Relaxed structures from a DFT study of tmm adsorbed on Mo/N-terminated β-Mo2N(001)

They can include metastable forms and reference structures, such as a clean host or a free molecule. Learned potentials proposed many of the starting structures, and made any amorphous part.

A slab (C4H6Mo72N36), relaxed in rev-vdW-DF2 with the first 72 atoms held:
118
Lattice="12.0037 0 0 -3.0009 9.0027 0 0 0 25" pbc="T T F"
Mo 1.511 1.5 6
Mo 7.512 1.5 6
Mo -1.49 4.501 6
Mo 4.511 4.501 6
Mo 1.51 7.502 6
Mo 7.512 7.502 6
N 0.01 0 6.094
N 6.012 0 6.094
N 3.011 3.001 6.094
N 9.013 3.001 6.094
N 0.01 6.002 6.094
N 6.012 6.002 6.094
Mo 4.511 1.5 6.188
Mo 10.513 1.5 6.188
Mo 1.511 4.501 6.188
Mo 7.512 4.501 6.188
Mo -1.49 7.502 6.188
Mo 4.511 7.502 6.188
Mo 3.011 0 7.997
Mo 9.013 0 7.997
Mo 0.01 3.001 7.997
Mo 6.012 3.001 7.997
Mo 3.011 6.002 7.997
Mo 9.013 6.002 7.997
N 1.511 1.5 8.091
N 7.512 1.5 8.091
N -1.49 4.501 8.091
N 4.511 4.501 8.091
N 1.51 7.502 8.091
N 7.512 7.502 8.091
Mo 0.01 0 8.185
Mo 6.012 0 8.185
Mo 3.011 3.001 8.185
Mo 9.013 3.001 8.185
Mo 0.01 6.002 8.185
Mo 6.012 6.002 8.185
Mo 4.511 1.5 9.993
Mo 10.513 1.5 9.993
Mo 1.511 4.501 9.993
Mo 7.512 4.501 9.993
Mo -1.49 7.502 9.993
Mo 4.511 7.502 9.993
N 3.011 0 10.088
N 9.013 0 10.088
N 0.01 3.001 10.088
N 6.012 3.001 10.088
N 3.011 6.002 10.088
N 9.013 6.002 10.088
Mo 1.511 1.5 10.182
Mo 7.512 1.5 10.182
Mo -1.49 4.501 10.182
Mo 4.511 4.501 10.182
Mo 1.51 7.502 10.182
Mo 7.512 7.502 10.182
Mo 0.01 0 11.99
Mo 6.012 0 11.99
Mo 3.011 3.001 11.99
Mo 9.013 3.001 11.99
Mo 0.01 6.002 11.99
Mo 6.012 6.002 11.99
N 4.511 1.5 12.084
N 10.513 1.5 12.084
N 1.511 4.501 12.084
N 7.512 4.501 12.084
N -1.49 7.502 12.084
N 4.511 7.502 12.084
Mo 3.011 0 12.178
Mo 9.013 0 12.178
Mo 0.01 3.001 12.178
Mo 6.012 3.001 12.178
Mo 3.011 6.002 12.178
Mo 9.013 6.002 12.178
N 6.015 5.99 14.006
N 0.005 0 14.055
N 6.012 0.008 14.059
N 3.001 3.01 14.063
N 9.017 3.001 14.06
N 0.011 6.005 14.059
Mo 1.516 7.512 14.147
Mo 7.494 7.486 14.128
Mo 1.495 1.514 14.163
Mo 7.489 1.503 14.158
Mo -1.489 4.495 14.162
Mo 4.522 4.523 14.166
Mo 4.516 7.471 14.247
Mo 4.523 1.519 14.26
Mo 10.525 1.505 14.265
Mo 1.479 4.481 14.253
Mo 7.493 4.497 14.28
Mo -1.496 7.497 14.258
Mo 0.064 0.009 16.048
Mo 2.995 0.022 15.974
Mo 0.009 3.009 15.977
Mo 6.003 2.971 16
Mo 9.01 3.023 16.049
Mo 9.034 6.011 15.973
Mo 3.056 6.079 16.031
Mo 6.005 8.976 16.047
Mo 3.007 2.981 16.056
Mo -0.038 5.976 16.055
Mo 5.978 6.024 16.14
Mo 3.055 8.898 16.095
N 7.573 7.492 16.234
N 7.497 1.519 16.288
N 4.5 4.478 16.291
N 1.412 7.506 16.257
N 1.5 1.526 16.356
N 10.502 4.474 16.357
C 3.754 7.501 17.826
H 3.204 6.59 18.199
C 5.187 7.491 18.164
H 3.195 8.36 18.293
C 5.878 8.759 18.276
C 5.856 6.231 18.375
H 8.258 0.594 18.612
H 5.225 5.407 18.723
H 6.85 8.717 18.777
H 6.828 6.286 18.874

A slab (C4H6Mo72N36), relaxed in rev-vdW-DF2 with the first 72 atoms held:
118
Lattice="12.0037 0 0 -3.0009 9.0027 0 0 0 25" pbc="T T F"
Mo 1.511 1.5 6
Mo 7.512 1.5 6
Mo -1.49 4.501 6
Mo 4.511 4.501 6
Mo 1.51 7.502 6
Mo 7.512 7.502 6
N 0.01 0 6.094
N 6.012 0 6.094
N 3.011 3.001 6.094
N 9.013 3.001 6.094
N 0.01 6.002 6.094
N 6.012 6.002 6.094
Mo 4.511 1.5 6.188
Mo 10.513 1.5 6.188
Mo 1.511 4.501 6.188
Mo 7.512 4.501 6.188
Mo -1.49 7.502 6.188
Mo 4.511 7.502 6.188
Mo 3.011 0 7.997
Mo 9.013 0 7.997
Mo 0.01 3.001 7.997
Mo 6.012 3.001 7.997
Mo 3.011 6.002 7.997
Mo 9.013 6.002 7.997
N 1.511 1.5 8.091
N 7.512 1.5 8.091
N -1.49 4.501 8.091
N 4.511 4.501 8.091
N 1.51 7.502 8.091
N 7.512 7.502 8.091
Mo 0.01 0 8.185
Mo 6.012 0 8.185
Mo 3.011 3.001 8.185
Mo 9.013 3.001 8.185
Mo 0.01 6.002 8.185
Mo 6.012 6.002 8.185
Mo 4.511 1.5 9.993
Mo 10.513 1.5 9.993
Mo 1.511 4.501 9.993
Mo 7.512 4.501 9.993
Mo -1.49 7.502 9.993
Mo 4.511 7.502 9.993
N 3.011 0 10.088
N 9.013 0 10.088
N 0.01 3.001 10.088
N 6.012 3.001 10.088
N 3.011 6.002 10.088
N 9.013 6.002 10.088
Mo 1.511 1.5 10.182
Mo 7.512 1.5 10.182
Mo -1.49 4.501 10.182
Mo 4.511 4.501 10.182
Mo 1.51 7.502 10.182
Mo 7.512 7.502 10.182
Mo 0.01 0 11.99
Mo 6.012 0 11.99
Mo 3.011 3.001 11.99
Mo 9.013 3.001 11.99
Mo 0.01 6.002 11.99
Mo 6.012 6.002 11.99
N 4.511 1.5 12.084
N 10.513 1.5 12.084
N 1.511 4.501 12.084
N 7.512 4.501 12.084
N -1.49 7.502 12.084
N 4.511 7.502 12.084
Mo 3.011 0 12.178
Mo 9.013 0 12.178
Mo 0.01 3.001 12.178
Mo 6.012 3.001 12.178
Mo 3.011 6.002 12.178
Mo 9.013 6.002 12.178
N 6.008 0.003 14.018
N 6.015 5.995 14.018
N 3.006 3.003 14.059
N 9.014 2.997 14.065
Mo 4.532 4.513 14.143
N 0.009 6 14.058
Mo 1.53 7.522 14.143
N -2.99 8.999 14.063
Mo 1.507 1.507 14.163
Mo 7.494 1.484 14.153
Mo -1.491 4.497 14.168
Mo 7.497 7.478 14.152
Mo 4.536 1.496 14.278
Mo 10.516 1.5 14.267
Mo 1.498 4.493 14.262
Mo 7.487 4.505 14.276
Mo -1.491 7.502 14.258
Mo 4.522 7.512 14.28
Mo 9.05 0.035 15.964
Mo 0.003 2.997 15.969
Mo 3.01 2.955 16.047
Mo 6.006 2.991 15.982
Mo -0.031 5.993 16.048
Mo 2.987 5.975 16.021
Mo 9.012 6.015 15.974
Mo 0.001 8.984 15.974
Mo 0.047 0.017 16.058
Mo 9.019 3.042 16.057
Mo 5.949 6.086 16.143
Mo 3.096 8.943 16.146
N 1.508 1.513 16.349
N 7.535 1.518 16.283
N 4.527 4.464 16.26
N 1.474 7.517 16.257
N 7.539 7.515 16.279
N -1.49 4.502 16.352
C 2.992 5.983 18.312
C 5.411 6.62 18.272
C 3.998 6.999 18.289
C 3.604 8.409 18.282
H 7.392 0.081 18.65
H 6.082 7.414 18.633
H 3.306 4.994 18.656
H 2 6.284 18.66
H 5.603 5.679 18.809
H 2.657 8.586 18.813

A slab (C4H6Mo72N36), relaxed in rev-vdW-DF2 with the first 72 atoms held:
118
Lattice="12.0037 0 0 -3.0009 9.0027 0 0 0 25" pbc="T T F"
Mo 1.511 1.5 6
Mo 7.512 1.5 6
Mo -1.49 4.501 6
Mo 4.511 4.501 6
Mo 1.51 7.502 6
Mo 7.512 7.502 6
N 0.01 0 6.094
N 6.012 0 6.094
N 3.011 3.001 6.094
N 9.013 3.001 6.094
N 0.01 6.002 6.094
N 6.012 6.002 6.094
Mo 4.511 1.5 6.188
Mo 10.513 1.5 6.188
Mo 1.511 4.501 6.188
Mo 7.512 4.501 6.188
Mo -1.49 7.502 6.188
Mo 4.511 7.502 6.188
Mo 3.011 0 7.997
Mo 9.013 0 7.997
Mo 0.01 3.001 7.997
Mo 6.012 3.001 7.997
Mo 3.011 6.002 7.997
Mo 9.013 6.002 7.997
N 1.511 1.5 8.091
N 7.512 1.5 8.091
N -1.49 4.501 8.091
N 4.511 4.501 8.091
N 1.51 7.502 8.091
N 7.512 7.502 8.091
Mo 0.01 0 8.185
Mo 6.012 0 8.185
Mo 3.011 3.001 8.185
Mo 9.013 3.001 8.185
Mo 0.01 6.002 8.185
Mo 6.012 6.002 8.185
Mo 4.511 1.5 9.993
Mo 10.513 1.5 9.993
Mo 1.511 4.501 9.993
Mo 7.512 4.501 9.993
Mo -1.49 7.502 9.993
Mo 4.511 7.502 9.993
N 3.011 0 10.088
N 9.013 0 10.088
N 0.01 3.001 10.088
N 6.012 3.001 10.088
N 3.011 6.002 10.088
N 9.013 6.002 10.088
Mo 1.511 1.5 10.182
Mo 7.512 1.5 10.182
Mo -1.49 4.501 10.182
Mo 4.511 4.501 10.182
Mo 1.51 7.502 10.182
Mo 7.512 7.502 10.182
Mo 0.01 0 11.99
Mo 6.012 0 11.99
Mo 3.011 3.001 11.99
Mo 9.013 3.001 11.99
Mo 0.01 6.002 11.99
Mo 6.012 6.002 11.99
N 4.511 1.5 12.084
N 10.513 1.5 12.084
N 1.511 4.501 12.084
N 7.512 4.501 12.084
N -1.49 7.502 12.084
N 4.511 7.502 12.084
Mo 3.011 0 12.178
Mo 9.013 0 12.178
Mo 0.01 3.001 12.178
Mo 6.012 3.001 12.178
Mo 3.011 6.002 12.178
Mo 9.013 6.002 12.178
N 0.011 0 14.008
Mo 1.503 1.482 14.143
Mo 7.514 1.492 14.146
N 3.011 3.001 14.059
N 9.019 2.995 14.052
Mo -1.478 4.496 14.144
N 0.017 6 14.06
N 6.005 6.007 14.06
Mo 7.523 7.517 14.139
N 3.009 9 14.059
Mo 4.505 4.509 14.161
Mo 1.516 7.492 14.164
Mo 4.5 1.493 14.266
Mo 10.517 1.492 14.282
Mo 1.529 4.516 14.261
Mo 7.521 4.517 14.261
Mo -1.498 7.507 14.272
Mo 4.49 7.486 14.257
Mo 6.004 3.014 15.976
Mo 8.961 3.046 16.045
Mo 3.012 6.005 15.983
Mo 9.006 5.989 15.982
Mo 0.033 8.998 15.979
Mo 5.999 0.009 16.052
Mo 9.082 0.082 16.057
Mo -0.055 2.923 16.057
Mo 3.033 3.01 16.053
Mo 0.002 6.015 16.05
Mo 6.007 5.978 16.055
Mo -2.969 8.979 16.122
N 1.558 1.489 16.26
N 7.476 1.526 16.283
N -1.501 4.518 16.285
N 4.503 4.51 16.347
N 1.519 7.491 16.346
N 7.507 7.472 16.259
C 9.636 0.634 18.185
C -0.534 2.402 18.206
C 11.062 0.991 18.267
C -2.964 8.973 18.421
H 8.974 1.443 18.535
H 10.69 3.088 18.569
H 0.415 2.592 18.73
H 6.4 8.705 18.724
H 1.028 0.268 18.775
H 8.702 7.994 18.768
